Relaxed structures from a DFT study of the CsCl-type RhAl(110) / 7 atomic planes of Ti-terminated rock-salt TiN(111) / CsCl-type RhAl(110) junction

They can include metastable forms and reference structures, such as a clean host or a free molecule. Learned potentials proposed many of the starting structures, and made any amorphous part.

One of the parted halves (30 Al, 30 N, 30 Rh and 40 Ti atoms, net moment 6 μB), relaxed in r2SCAN with the first 24 atoms held:
130
Lattice="5.1671 0 0 0 14.7156 0 0 0 42" pbc="T T F"
Rh 1.722 1.226 6.5
Al 4.306 1.226 6.5
Rh 0 3.679 6.5
Al 2.584 3.679 6.5
Al 0.861 6.132 6.5
Rh 3.445 6.132 6.5
Rh 1.722 8.584 6.5
Al 4.306 8.584 6.5
Rh 0 11.037 6.5
Al 2.584 11.037 6.5
Al 0.861 13.489 6.5
Rh 3.445 13.489 6.5
Rh 0 0 8.598
Al 2.584 0 8.598
Al 0.861 2.453 8.598
Rh 3.445 2.453 8.598
Rh 1.722 4.905 8.598
Al 4.306 4.905 8.598
Rh 0 7.358 8.598
Al 2.584 7.358 8.598
Al 0.861 9.81 8.598
Rh 3.445 9.81 8.598
Rh 1.722 12.263 8.598
Al 4.306 12.263 8.598
Rh 1.724 1.223 10.695
Al 4.311 1.221 10.674
Al 2.576 3.681 10.678
Rh 5.16 3.685 10.694
Al 0.845 6.143 10.675
Rh 3.425 6.125 10.692
Rh 1.726 8.589 10.703
Al 4.305 8.578 10.684
Al 2.588 11.041 10.676
Rh 5.166 11.029 10.699
Al 0.874 13.485 10.678
Rh 3.465 13.499 10.687
Rh 1.761 12.275 12.736
Rh 3.44 2.442 12.756
Al 0.847 2.46 12.787
Rh 1.698 4.924 12.771
Al 4.299 4.908 12.83
Rh 5.136 7.344 12.756
Al 2.564 7.357 12.84
Al 0.869 9.806 12.835
Rh 3.45 9.814 12.789
Al 4.337 12.267 12.821
Rh 0.015 14.711 12.78
Al 2.586 14.711 12.833
Al 4.243 1.142 14.85
Al 2.603 3.729 14.759
Rh 1.66 1.322 14.948
Al 0.79 6.112 14.931
Rh 1.611 8.511 14.936
Al 4.214 8.664 14.89
Al 2.677 10.99 14.891
Rh 0.14 11.115 14.912
Al 0.976 13.507 14.903
Rh 3.49 13.457 14.928
Rh 5.158 3.606 14.956
Rh 3.433 6.135 14.957
Ti 2.212 0.364 17.227
Ti 2.23 9.24 17.245
Ti 4.702 10.644 17.246
Ti 4.821 1.893 17.344
Ti 2.148 3.296 17.329
Ti 4.783 4.835 17.264
Ti 2.213 6.273 17.299
Ti 4.837 7.671 17.291
Ti 2.14 12.183 17.285
Ti 4.742 13.653 17.266
N 0.485 0.385 18.421
N 3.073 1.851 18.418
N 3.056 4.787 18.425
N 3.069 7.745 18.403
N 0.481 9.213 18.394
N 3.034 10.701 18.45
N 0.43 12.151 18.409
N 3.051 13.627 18.434
N 0.469 3.345 18.456
N 0.493 6.256 18.474
Ti 3.908 0.395 19.642
Ti 1.362 1.849 19.646
Ti 3.926 6.267 19.639
Ti 1.343 7.747 19.634
Ti 3.914 9.215 19.63
Ti 1.325 10.685 19.617
Ti 3.909 12.155 19.625
Ti 1.329 13.637 19.635
Ti 3.937 3.337 19.653
Ti 1.331 4.801 19.65
N 2.2 0.381 20.904
N 4.786 1.855 20.904
N 2.203 3.326 20.908
N 4.784 4.801 20.915
N 2.206 6.275 20.903
N 4.786 7.745 20.892
N 2.197 9.217 20.891
N 4.778 10.686 20.889
N 2.19 12.156 20.889
N 4.777 13.628 20.892
Ti 3.058 10.685 22.147
Ti 0.478 0.384 22.158
Ti 3.059 1.854 22.169
Ti 0.477 3.327 22.172
Ti 3.063 4.8 22.169
Ti 0.48 6.272 22.16
Ti 3.063 7.745 22.161
Ti 0.478 9.216 22.153
Ti 0.473 12.156 22.154
Ti 3.061 13.63 22.155
N 3.926 0.382 23.377
N 1.343 1.854 23.381
N 3.926 3.327 23.382
N 1.343 4.801 23.381
N 3.928 6.273 23.376
N 1.344 7.745 23.371
N 3.927 9.217 23.368
N 1.341 10.685 23.368
N 3.923 12.156 23.369
N 1.341 13.626 23.369
Ti 2.204 0.378 24.512
Ti 4.79 1.853 24.512
Ti 2.208 3.328 24.514
Ti 4.791 4.802 24.516
Ti 2.208 6.275 24.512
Ti 4.79 7.746 24.506
Ti 2.207 9.215 24.505
Ti 4.79 10.685 24.501
Ti 2.204 12.155 24.501
Ti 4.788 13.623 24.507

One of the parted halves (30 Al and 30 Rh atoms), relaxed in r2SCAN with the first 24 atoms held:
60
Lattice="5.1671 0 0 0 14.7156 0 0 0 42" pbc="T T F"
Al 1.714 2.239 33.198
Rh 4.297 2.239 33.198
Rh 2.575 4.691 33.198
Al 5.159 4.691 33.198
Rh 0.853 7.144 33.198
Al 3.436 7.144 33.198
Al 1.714 9.596 33.198
Rh 4.297 9.596 33.198
Rh 2.575 12.049 33.198
Al 5.159 12.049 33.198
Rh 0.853 14.502 33.198
Al 3.436 14.502 33.198
Rh 2.575 1.012 35.296
Al 5.159 1.012 35.296
Rh 0.853 3.465 35.296
Al 3.436 3.465 35.296
Al 1.714 5.918 35.296
Rh 4.297 5.918 35.296
Rh 2.575 8.37 35.296
Al 5.159 8.37 35.296
Rh 0.853 10.823 35.296
Al 3.436 10.823 35.296
Al 1.714 13.275 35.296
Rh 4.297 13.275 35.296
Al 5.154 1.011 26.846
Al 3.432 3.463 26.846
Al 1.711 5.916 26.847
Al 5.156 8.368 26.846
Al 3.433 10.821 26.847
Al 1.71 13.274 26.846
Rh 2.571 1.011 27.001
Rh 0.849 3.463 27
Rh 4.295 5.916 27.001
Rh 2.573 8.368 27.001
Rh 0.85 10.821 27.001
Rh 4.294 13.273 27.001
Al 1.71 2.237 28.982
Rh 4.294 2.237 29.049
Rh 2.572 4.69 29.049
Al 5.156 4.69 28.982
Rh 0.851 7.142 29.05
Al 3.434 7.142 28.982
Al 1.712 9.595 28.982
Rh 4.295 9.594 29.049
Rh 2.572 12.048 29.049
Al 5.156 12.048 28.982
Rh 0.849 14.5 29.05
Al 3.433 14.5 28.982
Rh 2.573 1.011 31.112
Al 5.157 1.012 31.106
Rh 0.85 3.464 31.112
Al 3.434 3.464 31.106
Al 1.713 5.917 31.106
Rh 4.296 5.916 31.112
Rh 2.573 8.369 31.112
Al 5.157 8.369 31.105
Rh 0.852 10.821 31.112
Al 3.435 10.822 31.106
Al 1.712 13.274 31.105
Rh 4.296 13.275 31.112
